Relaxed point defects in Ti8C3N2 (C2/m)

Each is one defect in a periodic cell, named by the atoms that it adds and removes. Nearby atoms may have rearranged, and its site needn't be the most stable one. Unless it was free, the lattice is the bulk crystal's, which may come from another functional.

One interstitial S atom (C15N10STi40), relaxed in r2SCAN with the lattice free:
66
Lattice="7.0548 -3.0481 -4.9672 -8.6829 0.0007 -4.9739 5.2453 9.1434 0.0017" pbc="T T T"
Ti -0.789 -1.656 -8.559
Ti 1.897 0.002 -8.645
Ti -0.784 1.653 -8.555
Ti 1.822 3.043 -8.57
Ti 4.455 4.619 -8.616
Ti 1.888 6.074 -8.643
C 2.728 -1.533 -7.458
C 2.727 1.53 -7.453
N 5.336 3.072 -7.525
N 0.101 6.097 -7.484
C -2.519 -1.532 -7.413
N 0.102 -0.002 -7.423
C -2.521 1.53 -7.412
N 0.118 3.076 -7.382
C 2.725 4.551 -7.448
N 5.364 6.069 -7.385
Ti 6.244 1.653 -6.352
Ti 1.007 -1.473 -6.282
Ti -1.614 -0.001 -6.286
Ti 3.558 -0.005 -6.267
Ti 1.004 1.466 -6.277
Ti -4.269 1.596 -6.285
Ti 3.627 3.04 -6.336
Ti 6.245 4.522 -6.294
Ti 0.993 4.629 -6.282
Ti -1.619 6.098 -6.336
Ti 8.879 6.097 -6.34
Ti 0.986 7.552 -6.279
Ti -1.695 3.071 -6.235
Ti 3.557 6.071 -6.234
C 1.836 -0.012 -4.973
S 7.069 -0.002 -4.969
C -3.436 3.057 -4.971
C 7.079 3.099 -4.966
C 1.823 6.094 -4.971
C -3.433 9.09 -4.977
Ti 2.667 -1.473 -3.65
Ti 0.095 -0.026 -3.709
Ti 2.669 1.449 -3.659
Ti -2.604 1.579 -3.667
Ti 0.014 3.046 -3.658
Ti 5.34 3.07 -3.678
Ti -2.607 4.519 -3.663
Ti 2.66 4.637 -3.663
Ti 0.089 6.118 -3.708
Ti 2.652 7.56 -3.66
Ti -5.227 0.005 -3.608
Ti 7.906 4.532 -3.637
Ti 5.264 6.091 -3.607
Ti 5.26 -0.002 -3.534
N -1.718 -0.031 -2.562
N 3.56 3.051 -2.552
C 0.921 1.515 -2.532
N -1.702 3.047 -2.521
C 0.919 4.577 -2.531
C 6.16 4.592 -2.476
N 3.544 6.092 -2.458
C 0.92 7.638 -2.494
C 6.168 7.596 -2.492
N 3.523 -0.006 -2.419
Ti -0.815 1.392 -1.389
Ti 1.823 3.046 -1.436
Ti 1.743 -0.026 -1.293
Ti 4.416 4.517 -1.32
Ti 1.757 6.115 -1.299
Ti 4.422 7.656 -1.332
